Relaxed structures: amorphous SiO2/HfO2 with an oxide layer of 75% Mg and 25% Cs

Each slab has the added oxide between SiO2 below and HfO2 above. Learned potentials melted, quenched and relaxed it. DFT then relaxed only its middle, for up to 12 steps.

A slab (Cs2Hf24Mg6O103Si24), relaxed in r2SCAN:
159
Lattice="10.5 0 0 0 10.5 0 0 0 28" pbc="T T F"
O 4.016 4.548 5.028
O 1.372 5.433 5.147
O 9.2 5.596 5.1
O 5.059 8.904 5.109
O 6.581 5.103 5.234
O 3.246 7.139 5.207
O 7.426 7.683 5.273
O 7.062 10.428 5.346
O 5.934 2.507 5.392
O 8.515 2.015 5.495
O 2.529 9.743 5.486
Si 2.9 5.617 5.615
O 0.161 3.307 5.668
Si 5.436 4.038 5.699
Si 7.759 6.128 5.682
O 0.315 0.647 5.798
Si 0.003 4.905 5.821
Si 3.629 8.592 5.779
Si 6.535 8.962 5.775
Si 7.073 1.446 5.925
Si 9.963 1.967 6.198
Si 1.467 10.311 6.571
O 2.956 5.472 7.24
O 5.168 4.098 7.314
O 7.894 6.068 7.293
O 0.84 8.974 7.289
O 10.377 5.223 7.42
O 3.792 8.636 7.415
O 6.391 8.9 7.414
O 7.075 1.338 7.544
O 2.117 0.875 7.644
O 9.82 1.981 7.818
O 5.305 6.587 7.774
Si 4.356 5.309 8.039
O 4.625 1.343 8.123
Si 5.158 8.145 8.156
Si 9.157 5.873 8.273
O 9.339 9.92 8.545
Si 10.428 8.738 8.586
Si 3.169 1.247 8.822
O 9.666 7.332 8.765
Si 9.385 0.977 9.011
Si 6.19 1.57 8.955
O 6.523 3.126 9.456
O 8.562 5.038 9.515
O 2.784 2.631 9.615
O 4.172 5.22 9.609
O 8.003 1.153 9.808
O 5.117 8.237 9.75
O 3.008 10.469 9.849
O 0.81 8.857 9.924
O 0.102 1.158 10.097
O 5.616 0.788 10.348
Si 7.504 4.094 10.338
Si 2.029 9.529 10.714
O 1.601 4.933 10.778
Si 2.437 3.593 10.913
O 6.399 5.032 11.1
Si 4.79 5.134 11.098
Si 4.47 8.071 11.224
O 2.866 8.261 11.265
O 8.407 3.432 11.488
Si 0.636 1.228 11.623
Cs 8.256 8.324 11.559
Mg 8.128 1.546 11.715
O 3.874 3.947 11.725
O 4.615 6.583 11.846
Si 5.39 0.359 11.909
O 1.504 2.586 11.876
O 1.483 10.403 11.957
O 5.233 9.196 12.069
Mg 1.135 6.245 12.163
O 9.869 1.39 12.585
O 6.798 0.629 12.693
Mg 10.057 3.582 12.65
O 4.249 1.02 12.782
O 0.161 7.722 12.874
O 0.449 5.057 13.455
Mg 3.191 1.399 14.331
O 9.552 9.82 14.431
Mg 6.307 1.055 14.524
O 9.637 3.158 14.483
Hf 10.248 8.019 14.75
Hf 9.979 1.186 14.871
O 1.463 1.412 15.07
Cs 4.781 7.281 15.32
O 7.883 1.403 15.44
Hf 10.279 4.866 15.355
O 8.93 6.644 15.438
O 4.745 1.538 15.511
O 1.117 6.798 15.601
O 8.932 4.115 16.84
O 0.996 4.198 16.753
O 6.826 8.868 16.844
O 10.045 1.311 16.946
O 2.892 8.941 16.921
O 10.101 8.619 17.045
Si 4.774 2.086 17.061
Mg 1.416 2.193 17.111
Hf 8.208 2.216 17.221
O 6.195 2.923 17.241
O 3.362 2.863 17.25
O 6.482 6.128 17.28
Hf 8.103 7.354 17.327
Hf 1.716 7.37 17.438
O 3.294 6.139 17.479
O 4.842 0.756 18.042
O 1.461 0.62 18.354
O 8.142 0.619 18.46
Hf 2.865 4.538 18.501
Hf 6.67 4.667 18.55
Hf 10.162 10.103 18.451
Hf 10.1 4.607 18.581
Hf 6.532 9.807 18.55
Hf 3.101 9.968 18.567
O 1.049 5.965 18.734
O 8.559 5.955 18.714
O 8.216 8.627 19.027
O 1.22 3.318 19.076
O 8.267 3.344 19.067
O 4.79 4.037 19.074
O 1.344 8.716 19.059
O 4.804 8.835 19.093
O 3.035 4.642 20.69
O 6.537 4.643 20.689
O 10.035 4.642 20.688
O 3.034 9.894 20.701
O 6.537 9.893 20.699
O 10.034 9.894 20.704
O 3.035 2.113 20.888
O 6.533 2.114 20.889
O 10.034 2.115 20.89
O 3.035 7.368 20.894
O 6.534 7.367 20.893
O 10.035 7.367 20.894
Hf 1.285 3.228 21.171
Hf 4.784 3.227 21.173
Hf 8.283 3.229 21.171
Hf 1.285 8.482 21.186
Hf 4.786 8.48 21.184
Hf 8.285 8.481 21.185
Hf 3.034 0.645 22.283
Hf 6.534 0.642 22.283
Hf 10.033 0.646 22.285
Hf 3.034 5.889 22.276
Hf 6.534 5.89 22.276
Hf 10.034 5.888 22.276
O 1.284 4.594 22.646
O 4.786 4.593 22.646
O 8.287 4.595 22.646
O 1.285 1.79 22.7
O 4.783 1.788 22.704
O 8.282 1.79 22.702
O 1.285 7.034 22.705
O 4.783 7.034 22.706
O 8.282 7.035 22.704
O 1.286 9.848 22.661
O 4.789 9.846 22.658
O 8.283 9.848 22.66

A slab (Cs2Hf24Mg6O103Si24), relaxed in r2SCAN:
159
Lattice="10.5 0 0 0 10.5 0 0 0 29" pbc="T T F"
O 6.726 3.791 5.291
O 4.233 2.712 5.361
O 1.91 1.123 5.751
O 9.252 4.657 5.787
Si 5.255 3.833 5.976
O 4.84 5.424 5.955
O 0.233 6.815 6.104
O 0.331 9.541 6.126
Si 3.357 1.663 6.277
Si 7.985 3.82 6.319
O 4.16 0.255 6.505
O 8.288 2.269 6.638
O 8.543 8.26 6.58
Si 10.364 5.351 6.743
Si 10.164 8.204 6.739
Si 1.011 0.326 6.852
O 1.026 4.237 6.886
O 6.202 9.382 6.979
O 4.175 7.852 7.111
Si 4.406 6.244 7.321
Si 4.647 9.438 7.358
O 10.489 1.35 7.558
O 2.946 2.609 7.559
O 5.408 3.419 7.573
Si 7.622 9.087 7.633
O 7.623 4.59 7.71
O 3.037 5.492 7.712
Si 8.918 1.454 7.876
Si 2.288 4.052 7.887
O 8.337 10.475 7.97
O 1.908 10.267 8.076
O 9.9 5.67 8.275
O 10.433 8.205 8.354
O 5.475 5.844 8.53
Si 6.268 4.406 8.562
O 4.267 9.809 8.899
O 7.386 8.302 9.018
O 8.599 2.178 9.274
Si 10.288 6.881 9.281
Si 2.781 10.002 9.397
O 2.009 3.929 9.463
O 6.635 3.712 9.981
O 1.108 6.522 10.026
O 2.376 8.637 10.114
O 9.227 7.265 10.439
O 2.828 0.66 10.533
Si 7.611 7.559 10.46
Si 7.846 2.805 10.597
Si 2.272 4.545 10.925
O 6.816 6.292 10.939
Si 2.196 7.275 10.939
O 3.181 5.973 10.962
O 7.154 1.624 11.507
O 8.938 3.465 11.6
O 0.829 4.575 11.646
O 7.274 8.716 11.592
O 4.668 9.553 11.593
Cs 10.33 0.166 11.679
O 3.228 3.581 11.801
Si 3.648 0.291 11.915
O 1.815 7.683 12.441
O 4.671 1.449 12.528
Si 5.935 9.008 12.475
Si 10.045 4.226 12.615
Mg 6.373 6.039 12.786
Si 6.282 1.337 12.865
O 2.593 0.037 13.068
O 9.489 5.639 13.128
Si 3.676 4.146 13.271
O 5.254 4.478 13.287
O 5.339 7.738 13.299
O 6.458 10.284 13.357
Mg 0.542 6.667 13.516
O 2.727 5.412 13.7
Mg 3.342 7.335 13.772
O 0.133 3.352 13.851
O 6.676 2.241 14.112
Mg 3.283 1.198 14.406
O 3.266 3.08 14.433
O 6.829 5.856 14.772
Mg 1.635 4.098 14.954
Hf 6.33 3.969 15.156
O 1.174 7.113 15.256
Cs 9.139 1.154 15.746
O 3.725 7.34 15.763
O 3.22 0.652 16.149
Hf 5.798 6.849 16.192
O 7.2 8.322 16.288
O 7.804 3.675 16.43
O 5.014 4.762 16.353
Si 2.265 6.731 16.355
O 2.326 5.093 16.574
Hf 8.559 7.969 17.65
O 10.246 3.229 17.728
O 7.209 6.178 17.67
O 9.806 9.521 17.724
O 5.023 2.636 17.843
O 9.829 6.316 17.802
Hf 3.71 0.898 17.923
Hf 8.744 4.548 17.921
O 1.988 7.319 17.894
O 5.009 9.77 17.923
Hf 3.74 4.333 18.005
O 4.662 6.552 18.03
O 2.527 2.57 18.338
Mg 3.655 8.348 18.427
O 2.382 10.004 18.753
O 7.331 1.026 19.096
Hf 0.857 3.044 19.328
O 2.125 4.84 19.301
Hf 0.757 6.304 19.323
O 7.427 8.216 19.274
Hf 0.509 9.891 19.272
Hf 6.247 2.635 19.439
O 7.426 4.281 19.378
Hf 6.083 6.352 19.409
Hf 6.229 9.896 19.462
O 10.457 1.208 19.836
O 4.886 4.59 19.784
O 10.091 4.68 19.874
O 10.37 8.068 19.92
O 4.857 1.054 19.95
O 4.914 8.09 19.984
O 0.849 2.864 21.542
O 6.099 2.866 21.541
O 0.847 6.354 21.543
O 6.098 6.356 21.543
O 0.845 9.855 21.54
O 6.095 9.86 21.538
O 3.571 2.857 21.742
O 8.82 2.858 21.736
O 3.569 6.354 21.743
O 8.819 6.357 21.739
O 3.567 9.852 21.736
O 8.818 9.858 21.73
Hf 4.68 1.104 22.023
Hf 9.932 1.108 22.022
Hf 4.686 4.606 22.03
Hf 9.935 4.607 22.026
Hf 4.681 8.104 22.026
Hf 9.932 8.107 22.023
Hf 2.097 2.854 23.129
Hf 7.347 2.856 23.126
Hf 2.095 6.352 23.131
Hf 7.347 6.357 23.128
Hf 2.094 9.85 23.127
Hf 7.346 9.856 23.122
O 0.798 1.108 23.496
O 3.239 1.099 23.549
O 6.05 1.11 23.495
O 8.491 1.104 23.547
O 0.802 4.607 23.504
O 6.053 4.609 23.505
O 8.494 4.605 23.549
O 0.798 8.104 23.498
O 6.05 8.111 23.497
O 8.491 8.11 23.548
O 3.245 4.602 23.555
O 3.24 8.104 23.553

A slab (Cs2Hf24Mg6O103Si24), relaxed in r2SCAN:
159
Lattice="10.5 0 0 0 10.5 0 0 0 29" pbc="T T F"
O 2.177 1.953 5.075
O 4.917 3.121 5.338
O 10.025 1.533 5.494
O 7.594 2.522 5.59
O 1.139 9.95 5.595
O 7.888 10.375 5.723
Si 3.613 2.255 5.848
Si 1.027 1.058 5.854
O 4.228 0.771 6.022
Si 8.544 1.323 6.138
O 7.317 7.693 6.12
Si 6.32 3.353 6.175
O 6.665 4.953 6.182
O 0.892 7.412 6.334
O 9.104 5.886 6.455
O 3.289 8.769 6.473
Si 1.653 8.799 6.643
O 0.946 4.78 6.676
Si 7.343 9.203 6.723
Si 7.544 6.204 6.762
Si 0.102 6.146 6.984
Si 4.272 9.977 6.992
O 3.107 3.1 7.149
O 5.803 9.532 7.114
O 1.308 1.248 7.459
O 6.145 2.661 7.653
Si 2.081 4.221 7.684
O 8.712 1.345 7.783
O 3.034 5.487 8.039
O 8.376 9.32 8.003
O 1.35 9.315 8.184
O 7.179 6.339 8.341
O 3.615 0.023 8.377
Si 2.012 0.276 8.571
O 10.498 6.438 8.564
Si 8.544 0.18 8.907
O 1.249 4.036 9.087
Si 6.503 2.328 9.177
O 7.027 0.744 9.367
Si 3.489 5.702 9.591
O 4.66 6.782 9.561
Si 6.302 7.034 9.699
O 7.451 3.394 9.786
Si 0.658 5.465 9.783
O 6.381 8.604 9.828
O 5.024 2.042 9.908
O 1.821 0.71 10.071
O 9.408 0.255 10.248
Mg 8.229 5.052 10.161
O 2.083 6.166 10.324
Mg 5.695 10.24 10.393
O 4.067 4.435 10.459
O 10.013 5.214 10.815
O 6.892 6.186 10.909
Si 4.387 2.979 11.086
Si 1.732 1.392 11.533
O 0.243 2.046 11.631
Si 9.401 1.108 11.679
O 2.997 2.372 11.666
O 8.008 1.836 11.996
O 5.782 0.33 12.195
O 5.547 2.977 12.236
O 1.804 0.152 12.611
Si 6.492 1.66 12.655
O 9.686 0.06 12.88
Cs 3.343 7.258 12.884
O 0.554 8.391 13.395
Si 0.585 10.045 13.499
Cs 6.96 5.251 13.641
O 1.575 4.931 14.067
O 6.751 1.877 14.243
O 9.753 6.192 14.245
Si 10.099 7.729 14.551
Si 0.127 4.904 14.766
O 2.091 2.295 14.868
O 9.505 3.741 14.918
O 8.84 8.65 14.919
O 0.744 10.264 15.101
O 4.702 3.976 15.218
Hf 2.723 3.93 15.47
Si 7.224 1.305 15.661
O 8.845 1.147 15.85
O 0.424 7.739 15.986
O 3.787 7.93 16.087
O 6.554 10.454 16.123
Mg 1.767 1.136 16.295
O 0.62 4.966 16.385
Mg 2.066 8.901 16.488
Hf 9.489 9.79 16.486
Mg 4.963 9.537 16.709
O 7.061 2.575 16.789
Hf 9.258 3.298 16.878
Hf 5.166 3.725 17.134
O 3.206 10.452 17.131
O 3.561 2.487 17.209
O 0.34 2.256 17.311
O 3.32 4.952 17.257
O 5.787 5.547 17.561
O 0.67 10.119 17.585
O 8.906 5.199 17.657
Hf 0.023 6.51 17.676
Hf 4.02 6.734 17.671
O 8.994 7.949 17.783
Mg 7.359 6.507 18.035
O 1.938 7.5 17.989
O 5.638 8.101 18.004
O 8.739 0.013 18.353
O 5.463 0.138 18.618
Hf 3.719 1.219 18.745
Hf 0.06 1.119 18.997
O 8.876 2.515 19.037
Hf 7.133 1.154 19.052
O 5.508 2.668 19.059
O 1.897 1.947 19.418
O 0.141 6.895 19.733
Hf 1.836 8.53 19.713
Hf 8.817 8.672 19.736
O 3.795 7.066 19.783
Hf 5.351 8.834 19.794
O 3.433 9.714 19.798
O 7.348 7.082 19.879
O 0.164 9.638 20.035
O 7.186 9.772 20.156
O 0.242 4.268 20.693
O 3.675 4.306 20.685
O 7.212 4.327 20.713
O 3.861 1.773 20.95
O 7.191 1.81 20.954
O 10.486 1.756 20.984
Hf 1.983 3.24 21.112
Hf 5.438 3.334 21.142
Hf 8.959 3.339 21.152
O 1.946 7.739 21.559
O 5.448 7.738 21.554
O 8.96 7.735 21.558
Hf 0.218 6.201 21.758
Hf 3.718 6.205 21.756
Hf 7.222 6.202 21.756
O 1.951 10.309 22.236
O 5.456 10.311 22.224
O 8.951 10.305 22.239
O 1.967 5.216 22.255
O 5.468 5.218 22.253
O 8.966 5.212 22.263
Hf 0.197 0.908 22.783
Hf 3.698 0.91 22.773
Hf 7.199 0.91 22.785
O 1.956 2.246 22.938
O 5.455 2.246 22.94
O 8.957 2.242 22.956
Hf 1.953 8.641 23.365
Hf 5.454 8.646 23.359
Hf 8.957 8.638 23.366
O 0.208 7.387 23.503
O 3.707 7.391 23.497
O 7.207 7.393 23.494
O 0.203 9.828 24.084
O 3.709 9.832 24.076
O 7.197 9.831 24.085

A slab (Cs2Hf24Mg6O103Si24), relaxed in r2SCAN:
159
Lattice="10.5 0 0 0 10.5 0 0 0 29" pbc="T T F"
O 7.251 0.693 5.47
O 0.292 7.362 5.5
O 4.544 0.043 5.553
O 1.915 9.595 5.625
O 9.718 9.804 5.585
O 3.735 7.748 5.695
O 5.562 2.706 5.943
O 0.119 4.393 5.918
Si 5.759 1.071 6.107
Si 0.486 8.895 6.07
Si 3.477 9.357 6.075
Si 8.717 0.44 6.202
O 9.642 1.796 6.2
O 4.323 5.068 6.2
Si 0.344 5.976 6.397
Si 3.5 6.407 6.657
Si 5.507 4.121 6.815
Si 10.071 3.192 6.912
O 6.832 5.11 6.947
O 1.92 6.02 6.875
O 9.479 6.137 7.327
O 5.866 0.78 7.703
O 8.721 3.647 7.677
O 0.529 8.757 7.704
O 3.595 9.379 7.704
O 8.28 10.356 7.673
Si 8.234 5.179 7.814
O 0.654 3.058 8.129
O 4.152 6.838 8.084
O 6.113 8.684 8.089
O 5.189 3.599 8.323
Si 6.819 10.139 8.356
Si 4.563 8.34 8.508
O 0.574 0.648 8.7
O 2.92 2.171 9.143
Si 0.458 9.596 9.076
Si 1.278 2.054 9.201
O 7.729 5.425 9.291
Si 4.294 3.01 9.543
O 9.64 9.322 9.992
O 6.774 10.411 9.97
O 4.234 8.402 10.078
O 1.792 9.385 10.082
O 5.405 2.124 10.323
O 3.871 4.178 10.544
O 0.679 2.443 10.633
O 7.842 7.597 10.573
Si 7.287 6.077 10.683
Si 3.193 9.315 10.934
Si 5.651 0.705 10.999
O 5.723 5.989 11.017
O 0.033 6.982 11.03
Si 9.358 8.023 11.047
O 4.143 0.117 11.172
Mg 8.363 10.445 11.462
Si 4.498 5.122 11.725
O 8.152 5.349 11.809
Si 0.073 2.39 12.137
Mg 1.631 6.764 12.052
O 9.229 1.494 12.217
O 6.592 0.653 12.285
O 3.298 5.962 12.288
O 2.868 8.69 12.388
O 9.066 8.825 12.43
O 10.164 3.892 12.653
O 5.192 4.205 12.893
O 1.337 1.892 13.009
Si 8.856 4.739 13.103
Mg 7.636 1.78 13.506
O 7.685 3.728 13.719
O 1.11 7.549 13.772
Mg 9.717 7.785 14.004
Si 2.267 8.652 13.987
Si 6.098 4.284 14.248
O 9.227 5.852 14.198
O 1.657 10.113 14.24
Cs 6.086 8.701 14.365
Si 1.393 1.194 14.485
O 6.414 5.728 14.81
O 10.407 1.366 15.083
O 3.308 8.216 15.121
O 7.45 0.99 15.204
O 5.688 3.165 15.316
O 2.532 1.882 15.375
Cs 2.39 4.932 15.396
O 9.082 8.751 15.544
Mg 8.084 5.392 15.8
Hf 9.101 0.26 16.034
O 8.116 3.814 16.886
Hf 6.687 2.392 16.981
O 1.165 7.229 17.148
Hf 3.322 8.037 17.241
Hf 3.078 1.688 17.294
O 8.309 6.371 17.43
Hf 9.664 7.956 17.443
O 2.791 10.078 17.364
O 10.292 9.976 17.475
O 5.051 1.13 17.586
O 8.125 1.076 17.635
O 4.487 6.297 17.559
O 5.145 8.748 17.879
O 3.637 3.449 18.016
O 1.315 1.734 18.205
O 1.126 4.707 18.197
Mg 6.497 7.322 18.158
O 7.916 8.736 18.255
O 6.346 3.555 18.643
Hf 8.186 4.688 18.881
Hf 4.673 4.851 18.986
Hf 1.276 10.009 19.015
Hf 1.233 6.534 19.132
O 2.583 8.288 19.107
Hf 4.758 10.252 19.088
Hf 8.382 10.352 19.219
O 9.406 3.178 19.285
O 0.002 8.324 19.251
Hf 0.782 3.256 19.387
O 6.507 5.936 19.578
O 6.515 0.435 19.715
O 3.04 0.618 19.693
O 9.871 5.85 19.697
O 10.142 0.582 19.79
O 3.004 5.739 19.769
O 1.243 4.56 21.315
O 4.742 4.558 21.313
O 8.24 4.561 21.316
O 1.244 9.811 21.312
O 4.741 9.807 21.314
O 8.24 9.81 21.311
O 1.243 1.837 21.508
O 4.742 1.834 21.508
O 8.241 1.837 21.507
O 1.241 7.086 21.506
O 4.742 7.083 21.508
O 8.241 7.085 21.507
Hf 2.991 0.72 21.799
Hf 6.491 0.72 21.798
Hf 9.992 0.723 21.795
Hf 2.99 5.969 21.796
Hf 6.49 5.969 21.799
Hf 9.991 5.971 21.799
Hf 1.243 3.306 22.899
Hf 4.742 3.305 22.897
Hf 8.242 3.305 22.898
Hf 1.243 8.556 22.895
Hf 4.742 8.553 22.897
Hf 8.242 8.556 22.895
O 2.992 2.156 23.325
O 6.492 2.156 23.324
O 9.992 2.158 23.323
O 2.992 4.597 23.27
O 6.489 4.596 23.271
O 9.991 4.599 23.271
O 2.991 7.405 23.321
O 6.492 7.406 23.323
O 9.992 7.408 23.323
O 2.991 9.846 23.271
O 6.492 9.847 23.27
O 9.991 9.849 23.264

A slab (Cs2Hf24Mg6O103Si24), relaxed in r2SCAN:
159
Lattice="10.5 0 0 0 10.5 0 0 0 29" pbc="T T F"
O 6.674 5.241 5.459
O 9.338 4.465 5.599
O 5.724 2.921 5.703
O 8.583 6.984 5.688
O 5.652 0.36 5.832
O 3.814 4.537 5.914
O 0.122 8.522 5.931
O 7.84 9.416 5.927
O 0.932 2.723 5.976
Si 8.158 5.497 6.088
O 5.369 8.294 6.079
O 1.144 0.239 6.173
Si 5.435 4.437 6.158
O 3.397 1.702 6.266
O 3.029 6.829 6.295
Si 9.041 8.372 6.345
Si 5.002 1.686 6.449
Si 6.322 9.556 6.493
Si 0.051 3.935 6.553
Si 1.845 1.586 6.676
O 1.177 5.092 6.776
O 2.973 9.179 6.82
Si 1.333 9.261 6.777
Si 2.759 5.348 6.877
Si 4.019 7.942 6.911
O 5.596 4.886 7.72
O 8.157 5.403 7.716
O 9.838 3.473 7.948
O 5.412 1.902 7.994
O 8.956 8.503 7.967
O 6.14 9.698 8.111
O 1.737 1.59 8.296
O 4.577 7.365 8.347
O 0.969 8.95 8.334
O 3.217 5.222 8.459
Si 8.679 4.283 8.766
Si 4.744 5.787 8.773
O 9.903 0.354 9.029
Si 9.995 9.21 8.979
O 7.448 3.324 9.225
Si 6.177 2.338 9.339
Si 0.739 1.237 9.521
Si 6.004 10.087 9.712
O 6.807 1.014 9.945
O 9.24 4.936 10.102
O 0.583 2.712 10.241
O 4.541 10.074 10.214
O 5.051 2.963 10.316
O 5.04 5.545 10.348
O 9.826 8.386 10.34
O 7.076 9.256 10.709
O 1.353 0.369 10.767
O 2.853 4.249 11.052
Si 4.487 4.192 11.166
Cs 3.141 8.057 11.23
Si 1.479 3.475 11.374
Si 9.361 4.883 11.705
Si 9.705 7.916 11.872
O 0.429 4.526 12.024
O 9.119 6.417 12.138
Si 1.302 0.817 12.346
Si 7.193 9.377 12.302
O 1.894 2.347 12.468
O 8.363 3.928 12.557
O 0.59 8.183 12.578
O 4.986 4.121 12.7
O 8.647 8.809 12.722
O 5.974 8.467 12.867
O 10.315 0.771 12.998
O 7.259 0.31 13.243
Mg 8.776 1.964 13.346
O 2.155 10.36 13.306
Mg 6.715 4.755 13.534
Mg 4.702 2.791 14.299
Hf 0.496 9.286 14.3
O 5.025 0.839 14.354
Si 5.636 7.991 14.399
O 6.077 6.438 14.556
Si 6.434 0.2 14.727
O 4.111 8.387 14.732
Mg 3.26 0.368 14.928
Cs 0.792 4.692 14.921
O 6.429 3.481 15.034
O 0.954 7.533 15.082
O 9.215 2.513 15.167
O 6.538 9.124 15.233
O 3.081 2.416 15.467
O 9.593 9.938 15.557
O 1.833 9.876 15.777
O 7.136 0.863 16.015
Mg 10.431 1.22 16.047
O 3.201 5.921 15.95
Hf 2.583 7.927 16.04
Mg 5.303 5.482 16.115
Hf 7.762 2.833 16.542
O 8.364 7.668 17.043
O 6.89 4.709 17.24
Hf 8.33 9.668 17.175
O 4.218 0.8 17.383
Hf 3.114 2.442 17.43
O 4.417 4.124 17.449
O 9.364 4.211 17.406
O 4.893 7.115 17.387
O 9.117 1.136 17.529
O 1.265 1.535 17.712
O 2.071 7.444 17.893
Hf 3.101 5.82 17.964
Hf 8.317 5.988 17.962
O 1.87 4.198 18.214
O 6.679 2.371 18.435
O 6.651 9.581 18.383
Hf 5.399 0.67 18.934
Hf 10.437 0.743 18.994
Hf 0.07 4.136 19.015
Hf 5.736 4.14 18.99
Hf 5.639 7.844 19.025
O 9.455 9.558 18.996
O 6.872 6.14 19.295
O 4.276 2.465 19.465
O 9.666 5.832 19.459
O 4.401 9.415 19.543
O 9.666 2.473 19.604
O 4.324 5.848 19.56
O 5.518 4.175 21.147
O 0.276 0.68 21.156
O 5.524 0.672 21.152
O 0.27 4.189 21.153
O 0.278 7.695 21.164
O 5.526 7.67 21.155
O 2.995 0.679 21.348
O 2.989 4.178 21.34
O 8.242 4.185 21.346
O 8.245 0.679 21.352
O 2.996 7.681 21.351
O 8.248 7.683 21.359
Hf 4.106 2.429 21.629
Hf 9.355 2.434 21.633
Hf 4.109 5.928 21.63
Hf 9.36 5.933 21.643
Hf 4.111 9.429 21.635
Hf 9.364 9.434 21.647
Hf 1.522 0.682 22.741
Hf 6.771 0.677 22.74
Hf 1.521 4.182 22.736
Hf 6.767 4.178 22.735
Hf 1.527 7.683 22.746
Hf 6.772 7.676 22.743
O 0.221 2.441 23.107
O 5.47 2.429 23.105
O 0.229 5.938 23.116
O 5.474 5.921 23.108
O 0.227 9.441 23.127
O 5.475 9.425 23.113
O 2.665 2.433 23.158
O 7.912 2.43 23.158
O 2.671 5.928 23.157
O 7.917 5.926 23.167
O 2.671 9.434 23.164
O 7.917 9.43 23.169

A slab (Cs2Hf24Mg6O103Si24), relaxed in r2SCAN:
159
Lattice="10.5 0 0 0 10.5 0 0 0 28" pbc="T T F"
O 9.456 5.36 5.019
O 6.75 5.894 5.041
O 4.896 7.964 5.015
O 4.37 0.25 5.316
O 0.571 7.324 5.316
O 1.628 4.806 5.402
O 2.514 9.02 5.417
O 4.18 5.397 5.473
Si 5.356 6.507 5.634
Si 4.083 9.208 5.74
O 6.089 2.103 5.782
O 3.513 2.834 5.761
Si 8.049 5.33 5.846
Si 0.357 5.767 5.755
O 0.042 10.028 5.77
Si 1.043 8.726 5.976
Si 4.574 1.642 6.134
Si 3.06 4.377 6.074
O 7.927 3.803 6.355
O 8.487 1.21 6.551
Si 7.349 2.369 6.763
Si 9.803 0.37 6.974
O 8.207 6.273 7.167
O 5.62 6.753 7.217
O 4.476 9.098 7.32
O 0.142 5.611 7.376
O 1.114 8.47 7.568
O 4.504 1.344 7.738
O 0.369 1.413 7.678
O 2.906 4.525 7.698
O 9.441 9.755 8.102
Si 4.758 7.742 8.154
O 6.78 2.412 8.299
Si 9.351 6.058 8.281
O 3.315 7.041 8.321
Si 0.017 8.71 8.726
Si 5.616 1.456 8.903
Si 2.745 5.615 8.857
O 9.622 7.42 9.073
Si 0.956 1.79 9.211
O 6.399 0.043 9.301
O 8.629 5.067 9.38
O 2.488 1.376 9.536
O 0.839 3.351 9.641
O 1.29 5.851 9.636
O 5.382 8.094 9.575
O 0.799 9.117 10.077
O 4.856 1.938 10.199
O 3.261 4.728 10.152
O 0.032 1.009 10.339
Si 5.725 9.492 10.332
Si 1.615 4.471 10.555
Si 7.938 5.185 10.83
Si 3.499 1.092 10.875
O 4.348 10.111 10.858
O 6.884 6.418 11.132
Si 0.758 10.317 11.216
O 7.058 3.885 11.341
O 6.688 8.981 11.558
O 2.237 0.224 11.705
Cs 2.811 7.544 11.719
O 9.162 5.374 11.899
O 1.491 4.464 12.12
Cs 8.159 1.139 12.219
O 3.608 2.197 12.193
Si 6.675 7.525 12.315
O 0.024 9.888 12.566
Si 6.282 4.061 12.823
O 4.915 4.874 12.978
Mg 3.09 4.08 13.14
O 8.04 7.335 13.249
O 5.385 7.438 13.273
O 5.989 2.58 13.448
Si 8.725 5.786 13.408
Si 4.494 1.837 13.552
O 4.731 0.317 13.707
O 7.43 4.814 13.778
Mg 1.245 9.635 14.088
Mg 4.949 9.087 14.335
O 9.886 5.915 14.441
O 3.556 2.696 14.596
Mg 4.886 6.037 14.702
O 2.974 8.676 14.813
O 2.953 5.281 14.866
Mg 8.525 8.436 14.903
Mg 1.176 6.071 15.184
O 6.666 8.99 15.196
O 10.379 8.955 15.26
Hf 3.142 3.74 16.314
O 5.171 4.805 16.347
O 1.141 4.758 16.608
O 4.886 7.341 16.576
O 8.39 2.246 16.779
O 1.416 2.347 16.758
O 8.399 4.735 16.766
O 1.367 7.308 16.754
O 8.43 7.496 16.82
Hf 3.128 8.507 16.825
O 4.903 2.397 16.901
O 8.438 9.923 16.893
Hf 6.681 3.531 17.105
Hf 10.065 3.55 17.17
Hf 6.637 8.835 17.155
Hf 10.239 8.831 17.234
O 4.6 9.868 17.211
O 1.738 9.879 17.302
O 3.197 4.854 18.146
Hf 4.891 6.052 18.2
Hf 8.405 0.852 18.292
Hf 4.983 1.012 18.322
Hf 1.342 1.054 18.31
Hf 1.412 5.997 18.323
Hf 8.386 6.119 18.286
O 6.59 4.919 18.54
O 10.134 4.922 18.629
O 6.663 10.292 18.572
O 10.172 10.32 18.612
O 3.175 7.41 18.686
O 6.6 7.422 18.733
O 3.157 1.785 18.843
O 6.685 2.271 18.768
O 10.142 2.281 18.769
O 10.185 7.421 18.789
O 1.403 1.001 20.446
O 4.913 1.001 20.447
O 8.404 0.999 20.45
O 8.404 6.248 20.449
O 1.403 6.251 20.446
O 4.91 6.252 20.448
O 1.402 3.525 20.639
O 4.905 3.526 20.64
O 8.402 3.524 20.646
O 1.405 8.776 20.638
O 4.907 8.776 20.642
O 8.405 8.775 20.644
Hf 3.155 2.412 20.93
Hf 6.654 2.409 20.935
Hf 10.152 2.409 20.932
Hf 3.155 7.662 20.93
Hf 6.656 7.659 20.933
Hf 10.154 7.66 20.931
Hf 1.404 4.996 22.028
Hf 4.905 4.995 22.03
Hf 8.403 4.995 22.033
Hf 1.406 10.246 22.028
Hf 4.908 10.246 22.03
Hf 8.406 10.245 22.033
O 3.156 1.038 22.398
O 6.655 1.036 22.408
O 10.155 1.038 22.405
O 3.153 6.288 22.399
O 6.654 6.286 22.407
O 10.153 6.288 22.404
O 3.152 3.848 22.454
O 6.651 3.845 22.46
O 10.155 3.847 22.457
O 3.155 9.098 22.455
O 6.656 9.095 22.459
O 10.158 9.097 22.456
